Relaxed point defects in Cd2ZnSe3 (Cc)

Each is one defect in a periodic cell, named by the atoms that it adds and removes. Nearby atoms may have rearranged, and its site needn't be the most stable one. Unless it was free, the lattice is the bulk crystal's, which may come from another functional.

One Se vacancy (Cd16Se23Zn8, charge +2), relaxed in r2SCAN:
47
Lattice="-6.0566 -6.3548 6.8618 -6.0566 6.3548 6.8618 -8.552 -6.3548 -6.9079" pbc="T T T"
Cd -9.747 -7.399 -3.473
Cd -9.769 -3.191 -3.465
Se -11.083 -5.301 -2.63
Se -7.255 -3.276 -2.608
Cd -10.643 -9.057 -0.265
Zn -10.608 -1.502 -0.28
Cd -10.968 -5.267 0.025
Zn -3.629 -1.028 0.035
Cd -7.283 -3.217 0.067
Se -12.292 -7.423 0.824
Se -12.096 -2.99 0.807
Se -4.761 -3.039 0.798
Se -1.279 -1.122 0.808
Se -8.573 -1.028 0.831
Se -8.472 -5.434 0.919
Zn -15.691 -5.356 3.408
Zn -8.466 -5.355 3.365
Cd -4.855 -3.066 3.434
Zn -4.83 0.994 3.423
Cd -12.066 -7.428 3.472
Cd -12.064 -3.113 3.46
Cd -8.505 -1.127 3.494
Se -6.124 -5.286 4.117
Se -16.928 -3.351 4.13
Zn -12.138 1.03 4.12
Se -13.407 -5.271 4.194
Se -9.781 1.067 4.243
Se -5.987 2.998 4.212
Se -16.942 -7.289 4.296
Se -9.589 -3.368 4.267
Se -9.62 -7.257 4.424
Se -13.337 -0.994 4.428
Se -6.016 -0.921 4.391
Cd -6.644 -5.241 6.626
Cd -13.272 -5.287 6.814
Zn -6.029 -0.99 6.829
Cd -6.03 3.085 6.824
Cd -9.744 -3.206 6.91
Zn -13.313 -1.037 6.922
Cd -9.612 1.089 6.916
Se -14.421 -3.073 7.715
Se -7.192 -2.979 7.685
Se -10.992 -1.033 7.663
Se -10.831 -5.432 7.831
Se -7.152 0.93 7.853
Cd -10.9 -1.14 10.301
Cd -14.574 -3.083 10.359

One Se vacancy (Cd16Se23Zn8, charge -2), relaxed in r2SCAN:
47
Lattice="-6.0566 -6.3548 6.8618 -6.0566 6.3548 6.8618 -8.552 -6.3548 -6.9079" pbc="T T T"
Cd -9.782 -7.456 -3.39
Cd -8.63 -3.695 -3.348
Se -10.991 -5.234 -2.622
Cd -7.171 -2.79 -0.745
Zn -10.866 -1.027 -0.144
Cd -11.021 -9.564 0.03
Zn -14.548 -7.4 0.044
Cd -10.902 -5.372 0.048
Cd -14.579 -3.247 0.005
Zn -3.602 -0.995 -0.03
Se -4.851 -2.98 0.741
Se -8.331 -5.178 0.781
Se -12.044 -3.048 0.765
Se -1.29 -1.065 0.827
Se -8.595 -1.048 0.836
Se -12.281 -7.451 1.045
Zn -8.442 -5.31 3.278
Cd -12.074 -3.147 3.418
Cd -4.934 -3.096 3.4
Zn -12.601 1.07 3.356
Zn -15.827 -5.418 3.48
Cd -8.586 -0.946 3.49
Zn -4.765 1.032 3.495
Cd -12.431 -7.685 3.878
Se -6.122 -5.353 4.162
Se -13.491 -5.208 4.227
Se -17.023 -3.361 4.22
Se -10.076 1.168 4.188
Se -6.009 3.042 4.245
Se -16.747 -7.547 4.274
Se -9.69 -7.192 4.344
Se -9.55 -3.311 4.266
Se -13.333 -1.056 4.406
Se -6.033 -0.888 4.446
Cd -6.032 -5.257 6.82
Cd -9.73 1.116 6.841
Cd -13.383 -5.225 6.876
Cd -9.61 -3.234 6.944
Zn -13.366 -0.929 6.889
Se -18.16 -5.497 7.717
Se -14.53 -2.962 7.693
Se -10.995 -1.077 7.667
Se -10.858 -5.41 7.848
Se -7.109 -3.055 7.82
Se -7.241 0.927 7.85
Cd -10.7 -1.135 10.333
Cd -14.636 -3.09 10.354

One Se vacancy (Cd16Se23Zn8, charge -1, atomic moments summing to 0.5 μB), relaxed in r2SCAN:
47
Lattice="-6.0566 -6.3548 6.8618 -6.0566 6.3548 6.8618 -8.552 -6.3548 -6.9079" pbc="T T T"
Cd -9.81 -7.434 -3.412
Cd -8.743 -3.418 -3.242
Se -10.939 -5.171 -2.637
Cd -7.269 -3.03 -0.7
Zn -10.876 -1.021 -0.075
Cd -11.004 -9.548 -0.015
Zn -14.545 -7.397 0.039
Cd -10.913 -5.326 0.029
Cd -14.59 -3.25 0.015
Zn -3.638 -1.013 -0.048
Se -4.904 -3.006 0.673
Se -8.353 -5.215 0.814
Se -12.061 -3.03 0.8
Se -8.56 -1.102 0.776
Se -1.327 -1.078 0.811
Se -12.265 -7.435 0.987
Zn -8.483 -5.302 3.33
Cd -4.96 -3.11 3.355
Cd -8.515 -1.007 3.436
Zn -12.374 1.015 3.389
Zn -15.833 -5.405 3.475
Cd -12.094 -3.139 3.454
Zn -4.744 1.055 3.486
Cd -12.432 -7.687 3.756
Se -6.152 -5.347 4.179
Se -13.491 -5.247 4.229
Se -17.04 -3.35 4.183
Se -9.975 1.135 4.174
Se -16.786 -7.499 4.326
Se -9.748 -7.236 4.327
Se -9.563 -3.3 4.3
Se -5.996 3.044 4.256
Se -13.352 -0.99 4.4
Se -5.996 -0.891 4.437
Cd -6.06 -5.274 6.834
Cd -9.712 1.1 6.844
Cd -13.36 -5.245 6.881
Zn -13.352 -0.942 6.889
Cd -9.587 -3.235 6.99
Se -14.519 -2.978 7.659
Se -10.992 -1.076 7.668
Se -18.177 -5.443 7.766
Se -10.846 -5.418 7.851
Se -7.069 -3.056 7.877
Se -7.237 0.918 7.854
Cd -14.595 -3.078 10.316
Cd -10.73 -1.124 10.335

One interstitial Se atom (Cd16Se25Zn8, charge -2), loosely relaxed in r2SCAN:
49
Lattice="-6.0566 -6.3548 6.8618 -6.0566 6.3548 6.8618 -8.552 -6.3548 -6.9079" pbc="T T T"
Cd -9.867 -3.22 -3.427
Cd -9.665 -7.413 -3.218
Se -7.324 -3.383 -2.674
Se -11.117 -5.334 -2.498
Cd -14.513 -11.53 0.017
Cd -14.503 -3.266 0.025
Cd -7.145 -3.186 -0.013
Zn -10.962 -1.075 -0.044
Se -12.817 -7.533 0.161
Cd -10.897 -5.629 0.228
Zn -3.251 -0.895 0.348
Se -8.61 -1.082 0.643
Se -11.968 -3.171 0.77
Se -4.692 -2.871 0.93
Se -8.219 -5.339 0.973
Se -4.677 0.902 1.151
Se -10.174 -7.809 1.904
Cd -12.569 -7.643 2.817
Cd -8.732 -1.018 3.264
Zn -15.814 -5.333 3.419
Cd -12.181 -3.163 3.416
Zn -12.135 1.016 3.385
Zn -8.438 -5.416 3.526
Cd -4.829 -3.011 3.579
Zn -4.9 1.031 3.582
Se -13.435 -5.436 3.993
Se -9.655 -3.321 4.205
Se -6.298 -0.889 4.221
Se -9.834 1.193 4.2
Se -6.082 -5.218 4.288
Se -16.898 -3.329 4.301
Se -6.021 3.082 4.297
Se -16.975 -7.306 4.351
Se -13.203 -0.941 4.446
Se -9.456 -7.137 4.882
Cd -12.977 -5.592 6.598
Zn -6.535 -0.924 6.688
Cd -9.823 -3.282 6.849
Cd -9.817 1.232 6.85
Cd -16.67 -3.266 6.961
Zn -13.243 -1.086 6.953
Se -13.933 -3.367 7.472
Se -7.344 -3.049 7.691
Se -10.904 -1.014 7.691
Se -18.074 -5.422 7.782
Se -7.373 1.039 7.842
Se -7.022 5.308 7.929
Cd -14.602 -2.919 10.264
Cd -10.907 -1.054 10.332

One interstitial Se atom (Cd16Se25Zn8, charge -1, atomic moments summing to 0.7 μB), relaxed in r2SCAN:
49
Lattice="-6.0566 -6.3548 6.8618 -6.0566 6.3548 6.8618 -8.552 -6.3548 -6.9079" pbc="T T T"
Cd -9.943 -3.238 -3.441
Cd -9.63 -7.443 -3.263
Se -7.41 -3.46 -2.675
Se -11.092 -5.386 -2.502
Cd -7.21 -3.185 -0.056
Zn -10.961 -1.024 -0.055
Cd -14.542 -11.606 -0.028
Cd -14.56 -3.248 -0.03
Zn -3.414 -0.966 0.235
Se -12.678 -7.474 0.319
Cd -10.875 -5.51 0.266
Se -12.017 -3.109 0.732
Se -8.629 -1.09 0.689
Se -4.732 -2.937 0.831
Se -8.26 -5.366 0.934
Se -1.088 -1.067 1.025
Se -4.741 0.896 1.032
Se -10.331 -7.653 2.457
Cd -12.817 -7.589 3.014
Cd -8.671 -1.084 3.317
Zn -15.876 -5.295 3.428
Zn -8.292 -5.31 3.436
Cd -12.164 -3.17 3.361
Zn -12.13 1.004 3.378
Cd -4.72 -2.971 3.493
Zn -4.816 0.978 3.517
Se -13.519 -5.327 4.088
Se -5.963 -5.147 4.234
Se -9.647 -3.386 4.179
Se -6.215 -0.912 4.245
Se -9.824 1.122 4.198
Se -5.923 3.008 4.239
Se -16.975 -7.303 4.342
Se -16.89 -3.298 4.365
Se -13.179 -0.963 4.411
Se -8.824 -7.25 4.802
Cd -13.17 -5.467 6.705
Zn -6.441 -0.984 6.689
Cd -9.768 -3.284 6.819
Cd -9.759 1.159 6.845
Zn -13.233 -1.037 6.886
Cd -16.87 -3.1 7.116
Se -14.188 -3.205 7.47
Se -7.292 -3.072 7.673
Se -10.926 -1.059 7.67
Se -18.106 -5.397 7.788
Se -7.314 0.994 7.835
Cd -14.491 -3.156 10.154
Cd -10.911 -1.06 10.325

Cd in place of one Se atom (Cd17Se23Zn8, charge +4), relaxed in r2SCAN:
48
Lattice="-6.0566 -6.3548 6.8618 -6.0566 6.3548 6.8618 -8.552 -6.3548 -6.9079" pbc="T T T"
Cd -10.044 -7.409 -3.383
Se -11.107 -5.189 -2.625
Se -7.225 -3.273 -2.612
Zn -10.482 -1.478 -0.333
Cd -10.66 -9.109 -0.239
Zn -3.848 -0.96 -0.084
Cd -10.877 -5.432 -0.032
Cd -7.187 -3.148 0.044
Se -12.291 -7.441 0.827
Se -12.026 -2.977 0.776
Se -4.682 -3.01 0.811
Se -1.224 -1.09 0.788
Se -8.51 -1.005 0.839
Se -8.445 -5.332 0.916
Cd -13.451 -1.036 1.79
Cd -15.764 -9.493 3.39
Zn -15.664 -5.343 3.395
Zn -8.441 -5.327 3.361
Cd -4.877 -3.058 3.439
Zn -4.855 1.012 3.434
Cd -12.033 -7.444 3.46
Cd -8.459 -1.107 3.484
Cd -11.962 -3.262 3.574
Se -6.105 -5.296 4.075
Se -5.989 3.041 4.137
Se -13.399 -5.317 4.208
Se -16.965 -3.407 4.163
Zn -12.099 1.055 4.188
Se -9.758 1.058 4.228
Se -16.91 -7.265 4.282
Se -9.504 -3.344 4.297
Se -9.584 -7.238 4.389
Se -13.35 -0.998 4.393
Se -5.989 -0.903 4.385
Cd -6.69 -5.132 6.542
Cd -6.05 2.968 6.699
Cd -13.235 -5.26 6.824
Zn -6.012 -0.978 6.806
Cd -9.727 -3.151 6.929
Cd -9.567 1.129 6.88
Zn -13.301 -0.987 7.238
Se -10.957 -0.971 7.649
Se -14.414 -3.06 7.7
Se -7.184 -2.93 7.696
Se -10.8 -5.371 7.846
Se -7.133 0.922 7.857
Cd -14.591 -3.097 10.346
Cd -10.839 -1.12 10.289

Cd in place of one Se atom (Cd17Se23Zn8, charge -2), loosely relaxed in r2SCAN:
48
Lattice="-6.0566 -6.3548 6.8618 -6.0566 6.3548 6.8618 -8.552 -6.3548 -6.9079" pbc="T T T"
Cd -9.805 -7.447 -3.35
Cd -9.755 -3.254 -3.371
Se -7.159 -3.159 -2.816
Se -11.115 -5.345 -2.414
Cd -12.387 -7.391 -0.157
Cd -7.209 -3.186 -0.188
Zn -10.962 -0.994 -0.147
Cd -14.577 -11.589 0.021
Cd -14.587 -3.261 -0.01
Zn -3.538 -1.009 0.024
Se -8.634 -1.077 0.593
Cd -10.937 -9.546 0.69
Cd -10.972 -5.273 0.837
Se -4.753 -2.985 0.826
Se -12.116 -2.894 0.809
Se -1.251 -1.068 0.886
Se -8.253 -5.332 0.964
Se -12.131 0.815 0.974
Cd -11.596 -7.464 2.616
Cd -8.715 -1.078 3.208
Zn -15.743 -5.287 3.447
Zn -8.362 -5.335 3.44
Zn -12.234 1.045 3.44
Cd -12.272 -3.152 3.452
Cd -4.731 -3.051 3.512
Zn -4.794 0.96 3.457
Se -13.36 -5.491 4.015
Se -6.256 -0.933 4.111
Se -9.681 -3.352 4.171
Se -9.863 1.11 4.171
Se -5.931 3.017 4.245
Se -16.954 -7.304 4.274
Se -6.068 -5.233 4.274
Se -9.509 -7.276 4.424
Se -16.896 -3.344 4.445
Se -13.334 -0.922 4.428
Cd -13.236 -5.367 6.645
Zn -6.31 -0.995 6.624
Cd -9.722 -3.263 6.824
Cd -9.722 1.132 6.826
Zn -13.311 -1.011 6.901
Se -14.286 -3.139 7.603
Se -10.963 -1.061 7.635
Se -7.258 -3.023 7.701
Se -10.824 -5.448 7.815
Se -7.284 0.95 7.823
Cd -14.489 -3.117 10.25
Cd -10.892 -1.065 10.289

Cd in place of one Se atom (Cd17Se23Zn8, charge -4), relaxed in r2SCAN:
48
Lattice="-6.0566 -6.3548 6.8618 -6.0566 6.3548 6.8618 -8.552 -6.3548 -6.9079" pbc="T T T"
Cd -9.555 -7.341 -3.41
Se -11.149 -5.347 -2.748
Cd -9.242 -3.283 -2.655
Zn -6.307 -4.503 -2.399
Cd -7.518 -3.291 -0.374
Zn -10.919 -1.011 -0.195
Cd -10.958 -5.299 -0.082
Cd -14.538 -3.241 -0.053
Zn -3.535 -1.05 0.066
Se -12.279 -7.495 0.634
Se -12.047 -3.015 0.772
Se -8.653 -1.059 0.811
Se -1.194 -1.048 0.819
Se -4.781 -2.993 0.863
Se -8.535 -5.458 1.041
Cd -13.22 -9.621 2.311
Zn -15.61 -5.47 3.386
Cd -8.608 -1.082 3.436
Zn -4.884 0.958 3.383
Zn -8.525 -5.311 3.474
Cd -4.663 -3.108 3.461
Cd -12.473 -3.047 3.515
Se -13.283 -5.543 4.105
Se -6.144 -5.223 4.124
Se -16.713 -3.345 4.055
Se -16.952 -7.337 4.211
Se -9.782 -3.327 4.172
Se -5.955 3.035 4.192
Se -6.068 -0.994 4.285
Se -9.787 1.099 4.254
Cd -12.23 -8.113 4.449
Se -13.192 -0.6 4.417
Se -9.535 -7.273 4.475
Cd -13.37 -5.334 6.736
Cd -16.947 -3.259 6.673
Zn -6.042 -1.086 6.738
Cd -6.013 -5.233 6.751
Cd -9.715 -3.217 6.806
Zn -13.386 -0.961 6.834
Cd -9.645 1.162 6.88
Se -18.134 -5.437 7.6
Se -14.452 -3.051 7.623
Se -7.225 -3.036 7.627
Se -11.017 -1.035 7.615
Se -10.869 -5.429 7.768
Se -7.139 0.9 7.774
Cd -14.568 -3.12 10.308
Cd -10.872 -1.045 10.261

Cd in place of one Se atom (Cd17Se23Zn8, charge +1, atomic moments summing to 0.4 μB), relaxed in r2SCAN:
48
Lattice="-6.0566 -6.3548 6.8618 -6.0566 6.3548 6.8618 -8.552 -6.3548 -6.9079" pbc="T T T"
Cd -9.69 -7.427 -3.438
Cd -9.753 -3.12 -3.401
Se -7.201 -3.342 -2.686
Se -11.033 -5.301 -2.608
Cd -14.547 -11.657 -0.045
Cd -7.282 -3.251 -0.01
Cd -14.571 -3.198 -0.047
Zn -10.896 -1.003 -0.02
Zn -3.59 -1.002 0.05
Cd -10.932 -5.15 0.062
Cd -12.343 -7.468 0.732
Se -8.567 -1.068 0.744
Se -4.771 -3.013 0.798
Se -12.094 -2.943 0.808
Se -1.281 -1.062 0.829
Se -8.44 -5.427 0.96
Se -12.115 0.851 0.975
Zn -15.774 -5.368 3.437
Zn -8.441 -5.313 3.428
Cd -4.788 -3.165 3.439
Cd -12.102 -3.081 3.438
Cd -8.478 -1.082 3.382
Zn -12.079 0.973 3.427
Zn -4.777 1.05 3.446
Cd -12.059 -7.431 3.751
Se -13.43 -5.268 4.177
Se -6.129 -5.283 4.231
Se -16.89 -3.327 4.212
Se -9.592 -3.317 4.238
Se -9.77 1.064 4.223
Se -5.954 3.034 4.231
Se -5.96 -0.94 4.348
Se -16.951 -7.287 4.372
Se -9.557 -7.286 4.415
Se -13.285 -0.923 4.403
Zn -6.525 -0.987 6.667
Cd -13.313 -5.255 6.859
Cd -16.975 -3.394 6.865
Cd -9.691 -3.246 6.881
Zn -13.307 -0.997 6.86
Cd -9.708 1.098 6.873
Se -14.47 -3.013 7.637
Se -7.148 -3.044 7.701
Se -10.981 -1.072 7.655
Se -10.838 -5.422 7.836
Se -7.201 0.971 7.846
Cd -14.522 -3.144 10.274
Cd -10.871 -1.075 10.299

Cd in place of one Se atom (Cd17Se23Zn8, charge +3, atomic moments summing to 0.5 μB), relaxed in r2SCAN:
48
Lattice="-6.0566 -6.3548 6.8618 -6.0566 6.3548 6.8618 -8.552 -6.3548 -6.9079" pbc="T T T"
Cd -9.894 -7.445 -3.392
Se -11.085 -5.255 -2.624
Se -7.253 -3.272 -2.606
Zn -10.584 -1.446 -0.291
Cd -10.67 -9.1 -0.222
Zn -14.573 -7.347 -0.08
Cd -10.894 -5.325 0
Zn -3.676 -0.989 -0.008
Cd -7.231 -3.182 0.057
Se -12.285 -7.4 0.828
Se -12.098 -2.968 0.821
Se -4.715 -3.015 0.807
Se -1.236 -1.126 0.838
Se -8.557 -1.025 0.835
Se -8.435 -5.384 0.938
Cd -13.127 -0.449 1.566
Cd -15.807 -9.509 3.398
Zn -15.7 -5.365 3.4
Zn -8.457 -5.349 3.398
Cd -4.879 -3.078 3.439
Zn -4.836 0.993 3.436
Cd -12.045 -7.445 3.468
Cd -12.04 -3.217 3.534
Cd -8.483 -1.111 3.493
Zn -12.13 1.056 4.042
Se -6.121 -5.3 4.131
Se -13.424 -5.319 4.208
Se -16.968 -3.406 4.177
Se -9.781 1.068 4.217
Se -5.981 3.008 4.195
Se -16.958 -7.284 4.29
Se -9.561 -3.353 4.269
Se -9.599 -7.263 4.415
Se -13.353 -1.006 4.377
Se -6.004 -0.92 4.396
Cd -6.441 -5.198 6.669
Cd -13.251 -5.286 6.828
Cd -6.068 3.002 6.787
Cd -9.704 -3.214 6.905
Cd -9.625 1.105 6.885
Zn -13.298 -0.999 7.015
Se -10.97 -1.031 7.631
Se -14.405 -3.056 7.686
Se -7.171 -2.975 7.693
Se -10.81 -5.413 7.844
Se -7.176 0.901 7.854
Cd -14.564 -3.092 10.336
Cd -10.899 -1.131 10.271

Cd in place of one Se atom (Cd17Se23Zn8, charge -1, atomic moments summing to 0.5 μB), relaxed in r2SCAN:
48
Lattice="-6.0566 -6.3548 6.8618 -6.0566 6.3548 6.8618 -8.552 -6.3548 -6.9079" pbc="T T T"
Cd -9.769 -7.364 -3.369
Cd -9.726 -3.27 -3.348
Se -7.092 -3.047 -2.909
Se -11.082 -5.339 -2.307
Cd -7.215 -3.162 -0.26
Zn -10.939 -1.073 -0.09
Cd -14.57 -11.613 -0.015
Cd -14.603 -3.252 -0.017
Zn -3.555 -0.996 0.035
Cd -12.487 -7.751 0.447
Cd -10.988 -5.413 0.739
Se -4.766 -3.004 0.749
Se -8.608 -1.096 0.658
Se -12.106 -3.009 0.795
Se -8.298 -5.3 0.924
Se -1.261 -1.063 0.873
Se -12.11 0.795 0.931
Se -4.785 0.894 1.018
Cd -11.745 -6.99 3.04
Zn -15.741 -5.406 3.328
Cd -8.595 -1.089 3.287
Zn -8.353 -5.299 3.406
Cd -4.779 -3.092 3.412
Cd -12.234 -3.033 3.434
Zn -12.152 1.138 3.386
Zn -4.735 1.009 3.521
Se -16.862 -3.381 4.101
Se -13.45 -5.262 4.214
Se -6.06 -5.251 4.243
Se -9.664 -3.338 4.179
Se -6.121 -0.944 4.212
Se -9.815 1.093 4.167
Se -5.951 3.03 4.236
Se -16.929 -7.339 4.308
Se -9.485 -7.246 4.432
Se -13.308 -0.812 4.393
Zn -6.342 -1.112 6.657
Cd -16.943 -3.443 6.786
Cd -9.783 -3.289 6.825
Cd -9.717 1.096 6.825
Cd -13.306 -5.285 6.861
Zn -13.326 -0.963 6.861
Se -14.426 -3.025 7.621
Se -10.995 -1.074 7.63
Se -7.324 -3.114 7.725
Se -7.253 0.897 7.756
Cd -14.523 -3.111 10.26
Cd -10.86 -1.084 10.282

Cd in place of one Se atom (Cd17Se23Zn8, charge -3, atomic moments summing to 0.5 μB), relaxed in r2SCAN:
48
Lattice="-6.0566 -6.3548 6.8618 -6.0566 6.3548 6.8618 -8.552 -6.3548 -6.9079" pbc="T T T"
Cd -9.634 -7.397 -3.415
Se -11.107 -5.323 -2.703
Cd -9.126 -3.395 -2.706
Zn -6.631 -4.598 -2.439
Cd -7.332 -3.227 -0.29
Zn -10.868 -1.034 -0.179
Cd -10.918 -5.298 -0.03
Cd -14.553 -3.245 -0.043
Zn -3.55 -1.03 0.046
Se -12.256 -7.503 0.57
Se -12.045 -3.019 0.765
Se -8.615 -1.064 0.825
Se -1.217 -1.056 0.817
Se -4.765 -2.993 0.866
Se -8.482 -5.42 1.033
Cd -13.109 -9.598 2.209
Zn -15.638 -5.471 3.373
Zn -4.855 1.007 3.402
Zn -8.503 -5.327 3.466
Cd -4.792 -3.096 3.479
Cd -12.289 -3.039 3.48
Cd -8.691 -0.951 3.458
Cd -8.573 3.244 3.487
Se -16.816 -3.385 4.015
Se -13.326 -5.391 4.125
Se -6.111 -5.306 4.116
Se -16.814 -7.461 4.224
Se -9.684 -3.294 4.205
Se -5.994 3.04 4.202
Se -6.112 -0.923 4.264
Se -10.019 1.184 4.255
Cd -12.35 -7.979 4.389
Se -13.267 -0.749 4.428
Se -9.617 -7.247 4.459
Cd -16.909 -3.282 6.628
Cd -6.006 -5.267 6.739
Zn -6.033 -1.075 6.708
Cd -13.357 -5.304 6.772
Cd -9.67 -3.217 6.844
Zn -13.382 -0.984 6.87
Cd -9.656 1.145 6.873
Se -18.115 -5.454 7.567
Se -7.155 -3.045 7.641
Se -10.997 -1.051 7.63
Se -14.467 -3.048 7.67
Se -10.85 -5.414 7.788
Se -7.149 0.886 7.764
Cd -10.77 -1.111 10.276

Zn in place of one Se atom (Cd16Se23Zn9, charge +2), loosely relaxed in r2SCAN:
48
Lattice="-6.0566 -6.3548 6.8618 -6.0566 6.3548 6.8618 -8.552 -6.3548 -6.9079" pbc="T T T"
Cd -9.634 -7.458 -3.475
Se -11.072 -5.349 -2.666
Se -7.248 -3.375 -2.655
Zn -12.301 -7.386 -0.757
Cd -10.748 -5.049 -0.061
Cd -14.534 -11.668 -0.045
Cd -7.293 -3.278 0.02
Cd -14.584 -3.213 -0.048
Zn -10.915 -0.989 0.003
Zn -3.586 -0.991 0.063
Se -8.578 -1.072 0.733
Se -12.086 -3.004 0.799
Se -4.77 -3.022 0.762
Se -1.269 -1.067 0.816
Se -8.424 -5.479 0.987
Cd -15.825 -9.443 3.446
Zn -15.784 -5.406 3.431
Cd -4.858 -3.203 3.375
Cd -12.087 -3.104 3.443
Cd -8.534 -1.087 3.36
Zn -12.062 0.998 3.426
Zn -4.855 1.065 3.402
Zn -8.476 -5.328 3.466
Cd -12.128 -7.451 3.98
Se -13.456 -5.254 4.187
Se -6.159 -5.302 4.235
Se -16.935 -3.323 4.151
Se -9.767 1.063 4.232
Se -5.975 3.04 4.235
Se -9.594 -3.32 4.251
Se -16.984 -7.291 4.391
Se -9.592 -7.292 4.437
Se -5.97 -0.951 4.362
Se -13.261 -0.924 4.375
Cd -16.925 -3.314 6.797
Zn -13.277 -1.022 6.825
Zn -6.409 -1.024 6.769
Cd -13.358 -5.221 6.874
Cd -9.684 -3.24 6.894
Cd -9.676 1.08 6.881
Se -7.144 -3.078 7.709
Se -14.497 -2.973 7.668
Se -10.979 -1.073 7.652
Se -18.137 -5.395 7.821
Se -10.867 -5.416 7.819
Se -7.17 0.952 7.857
Cd -14.546 -3.135 10.31
Cd -10.894 -1.077 10.287

Zn in place of one Se atom (Cd16Se23Zn9, charge +4), relaxed in r2SCAN:
48
Lattice="-6.0566 -6.3548 6.8618 -6.0566 6.3548 6.8618 -8.552 -6.3548 -6.9079" pbc="T T T"
Cd -10.059 -7.359 -3.347
Se -11.117 -5.144 -2.591
Se -7.207 -3.281 -2.627
Zn -10.527 -1.403 -0.304
Cd -10.678 -9.077 -0.236
Zn -3.821 -0.985 -0.068
Cd -10.926 -5.366 0.015
Cd -7.19 -3.166 0.027
Se -12.297 -7.414 0.847
Se -4.688 -3.021 0.815
Se -12.094 -2.889 0.797
Se -1.134 -1.096 0.843
Se -8.507 -1.014 0.821
Se -8.462 -5.335 0.922
Zn -13.622 -1.368 1.896
Cd -15.749 -9.473 3.387
Zn -15.656 -5.323 3.399
Zn -8.42 -5.321 3.376
Cd -4.872 -3.057 3.446
Zn -4.852 1.021 3.436
Cd -12.015 -7.441 3.483
Cd -8.441 -1.093 3.465
Cd -11.926 -3.263 3.566
Se -6.089 -5.296 4.095
Zn -12.091 1.045 4.058
Se -5.989 3.058 4.109
Se -13.384 -5.304 4.202
Se -16.955 -3.383 4.164
Se -13.351 -0.998 4.242
Se -9.754 1.057 4.216
Se -16.903 -7.248 4.285
Se -9.479 -3.33 4.292
Se -9.559 -7.238 4.405
Se -5.979 -0.897 4.393
Cd -6.607 -5.153 6.584
Cd -6.075 2.95 6.661
Cd -13.219 -5.268 6.82
Zn -6.016 -0.978 6.816
Cd -9.718 -3.165 6.921
Cd -9.583 1.122 6.868
Zn -13.327 -0.999 7.27
Se -10.977 -0.985 7.62
Se -14.429 -3.076 7.685
Se -7.177 -2.941 7.691
Se -10.781 -5.386 7.846
Se -7.147 0.923 7.857
Cd -14.596 -3.099 10.329
Cd -10.822 -1.104 10.266

Zn in place of one Se atom (Cd16Se23Zn9, charge -2), relaxed in r2SCAN:
48
Lattice="-6.0566 -6.3548 6.8618 -6.0566 6.3548 6.8618 -8.552 -6.3548 -6.9079" pbc="T T T"
Cd -9.717 -3.225 -3.388
Cd -9.795 -7.435 -3.297
Se -7.123 -3.153 -2.791
Se -11.067 -5.301 -2.393
Cd -7.255 -3.222 -0.162
Zn -10.946 -1.005 -0.083
Cd -14.6 -11.571 0.046
Cd -14.611 -3.237 0.038
Zn -3.572 -0.996 0.074
Zn -12.525 -7.523 0.358
Cd -11.003 -9.544 0.535
Cd -11.136 -5.364 0.609
Se -8.615 -1.081 0.656
Se -4.784 -2.99 0.836
Se -12.119 -2.918 0.831
Se -1.279 -1.048 0.93
Se -8.374 -5.351 0.957
Se -12.143 0.81 0.992
Cd -11.485 -7.429 2.73
Cd -8.631 -1.079 3.279
Zn -15.71 -5.302 3.445
Zn -8.363 -5.316 3.428
Cd -12.239 -3.151 3.471
Cd -4.707 -3.072 3.519
Zn -12.216 1.044 3.456
Zn -4.745 0.996 3.492
Se -13.331 -5.483 4.053
Se -9.656 -3.342 4.202
Se -6.156 -0.921 4.162
Se -9.841 1.092 4.199
Se -16.926 -7.299 4.324
Se -6.069 -5.23 4.286
Se -5.912 3.028 4.284
Se -16.872 -3.358 4.442
Se -9.444 -7.283 4.464
Se -13.317 -0.924 4.455
Zn -6.172 -0.953 6.641
Cd -13.272 -5.344 6.682
Cd -9.726 -3.251 6.859
Zn -13.346 -1.003 6.931
Cd -9.732 1.124 6.857
Se -14.357 -3.125 7.63
Se -7.264 -2.994 7.701
Se -10.996 -1.058 7.67
Se -10.848 -5.428 7.848
Se -7.293 0.955 7.835
Cd -14.462 -3.151 10.276
Cd -10.863 -1.058 10.325

Zn in place of one Se atom (Cd16Se23Zn9, charge -4), relaxed in r2SCAN:
48
Lattice="-6.0566 -6.3548 6.8618 -6.0566 6.3548 6.8618 -8.552 -6.3548 -6.9079" pbc="T T T"
Cd -9.719 -7.377 -3.476
Se -7.184 -3.327 -2.61
Se -11.051 -5.257 -2.538
Zn -10.521 -0.306 -0.246
Cd -14.26 -11.507 -0.074
Zn -14.411 -7.429 -0.012
Cd -7.273 -3.386 0.015
Cd -14.495 -3.042 0.021
Zn -3.665 -1.036 0.014
Cd -11.434 -5.173 0.312
Se -12.111 -7.834 0.64
Se -4.744 -3.103 0.791
Se -12.03 -2.446 0.753
Se -8.366 -1.108 0.774
Se -1.377 -0.966 0.759
Se -8.656 -5.431 0.926
Zn -12.374 0.156 1.235
Cd -12.147 -7.462 3.245
Cd -15.724 -9.591 3.309
Zn -15.71 -5.284 3.321
Cd -12.205 -2.996 3.338
Zn -8.547 -5.321 3.361
Cd -4.759 -3.143 3.448
Cd -8.459 -1.017 3.412
Zn -12.1 0.95 3.391
Zn -4.755 1.046 3.458
Cd -8.474 3.226 3.467
Se -6.234 -5.244 4.124
Se -16.801 -7.313 4.178
Se -13.377 -5.262 4.18
Se -16.86 -3.316 4.185
Se -9.664 -3.272 4.199
Se -5.923 3.085 4.251
Se -9.696 -7.276 4.378
Se -5.946 -0.927 4.377
Se -9.741 1.078 4.366
Se -13.38 -0.964 4.6
Cd -13.337 -5.167 6.868
Cd -17.416 -4.12 6.909
Cd -9.75 -3.153 6.856
Zn -13.489 -1.084 7.031
Cd -9.497 1.022 6.979
Se -7.238 -2.989 7.575
Se -14.661 -3.075 7.72
Se -11.057 -1.017 7.701
Se -10.845 -5.383 7.826
Se -6.965 0.978 7.772
Cd -10.811 -0.993 10.356
